Relaxed structures from a DFT study of the aqueous cleavage of the Si-N bond of Si(NHSiH3)3-NH2 (a cluster model of silicon nitride) by H2O2 (keeping its O-O bond); 3 further explicit waters

They can include metastable forms and fragments. Learned potentials proposed many of the starting structures.

The reactants' complex (22 H, 4 N, 5 O and 4 Si atoms, singlet), relaxed in B3LYP-D4 in a continuum of water:
35
pbc="F F F"
Si -0.771 2.687 0.179
N 0.535 1.602 0.584
Si 0.251 -0.025 1.114
N -1.095 -0.64 0.258
Si -2.587 -1.166 0.948
N -0.137 -0.053 2.796
Si 0.137 -1.278 3.982
N 1.662 -0.974 0.757
O -1.131 -0.838 -2.744
O -0.216 -1.766 -3.362
O -0.239 1.489 -3.738
O 2.028 -1.3 -1.955
O 1.897 1.469 -2.043
H -0.197 4.05 0.068
H -1.844 2.702 1.207
H -1.384 2.303 -1.113
H 1.322 2.071 1.041
H -1.027 -0.718 -0.765
H -3.46 -1.619 -0.164
H -3.289 -0.085 1.688
H -2.411 -2.297 1.898
H -0.612 0.785 3.139
H 0.472 -2.539 3.278
H -1.078 -1.481 4.813
H 1.257 -0.952 4.906
H 1.624 -1.942 1.081
H 2.551 -0.578 1.072
H -0.863 0.041 -3.142
H 0.614 -1.655 -2.82
H -0.833 2.211 -3.482
H 0.545 1.577 -3.134
H 2.792 -1.877 -2.103
H 1.908 -1.239 -0.958
H 2.093 0.509 -2.134
H 1.483 1.527 -1.152

The products' complex (22 H, 4 N, 5 O and 4 Si atoms, singlet), relaxed in B3LYP-D4 in a continuum of water:
35
pbc="F F F"
Si 0.236 -2.076 2.702
N 0.33 -0.638 1.742
Si 0.344 -0.537 0.037
N 1.824 0.113 -0.487
Si 3.224 0.43 0.477
N -0.035 -2.054 -0.653
Si -1.583 -2.817 -0.823
N -2.722 1.243 1.96
O -0.925 1.701 0.141
O -0.94 0.414 -0.53
O 1.477 1.649 -3.191
O 0.832 3.452 -1.119
O -1.163 0.639 -3.285
H 0.305 -1.665 4.125
H 1.354 -3.01 2.412
H -1.029 -2.823 2.478
H 0.384 0.237 2.264
H 1.847 0.486 -1.443
H 2.995 1.481 1.505
H 3.68 -0.789 1.19
H 4.302 0.894 -0.432
H 1.594 3.558 -0.53
H -2.136 -2.68 -2.197
H -2.519 -2.176 0.128
H -1.477 -4.267 -0.522
H -3.199 0.364 1.745
H -2.286 1.125 2.878
H -3.445 1.959 2.061
H -1.665 1.56 0.884
H 1.304 2.339 -2.513
H 0.593 1.248 -3.339
H -1.287 -0.268 -3.605
H 0.216 2.865 -0.627
H -1.173 0.56 -2.304
H 0.742 -2.517 -1.129

An intermediate (22 H, 4 N, 5 O and 4 Si atoms, singlet), relaxed in B3LYP-D4 in a continuum of water:
35
pbc="F F F"
Si 2.115 -1.061 -1.805
N 0.645 -0.466 -1.109
Si 0.447 -0.045 0.591
N -1.152 0.489 1.078
Si -2.001 -0.295 2.384
N 1.819 -0.188 1.642
Si 2.404 -1.605 2.445
N 0.947 1.856 0.223
O 0.049 -1.749 1.075
O -0.705 -2.472 0.071
O -2.933 -0.17 -1.115
O -1.47 0.843 -3.17
O -0.754 3.107 -1.803
H 1.88 -1.325 -3.246
H 2.515 -2.318 -1.129
H 3.259 -0.112 -1.696
H 0.112 0.116 -1.761
H -1.35 1.488 1.023
H -3.038 0.672 2.837
H -1.139 -0.605 3.552
H -2.697 -1.532 1.964
H 2.343 0.657 1.865
H 1.498 -2.147 3.489
H 2.762 -2.713 1.526
H 3.656 -1.186 3.138
H 1.895 1.923 -0.159
H 0.323 2.31 -0.471
H -0.385 -2.011 -0.748
H 0.931 2.445 1.062
H -2.971 -1.138 -1.139
H -2.307 0.032 -0.376
H -2.076 0.425 -2.506
H -2.006 0.977 -3.966
H -1.569 3.469 -1.424
H -1.048 2.329 -2.34

A reactant or product on its own (13 H, 3 N, 2 O and 4 Si atoms, singlet), relaxed in B3LYP-D4 in a continuum of water:
22
pbc="F F F"
O 0.934 0.812 3.084
O 0.575 -0.46 2.473
Si 0.218 -0.184 0.84
N 0.085 -1.753 0.189
Si -1.241 -2.366 -0.749
N 1.459 0.691 0.061
Si 2.29 0.228 -1.388
N -1.252 0.667 0.693
Si -1.56 2.004 -0.369
H 0.164 0.982 3.657
H 0.853 -2.406 0.355
H -2.489 -2.491 0.048
H -0.85 -3.708 -1.243
H -1.535 -1.483 -1.905
H 1.759 1.57 0.486
H 3.14 1.371 -1.799
H 3.157 -0.964 -1.192
H 1.335 -0.092 -2.478
H -2.03 0.383 1.29
H -3.017 2.28 -0.327
H -1.161 1.685 -1.762
H -0.832 3.234 0.035
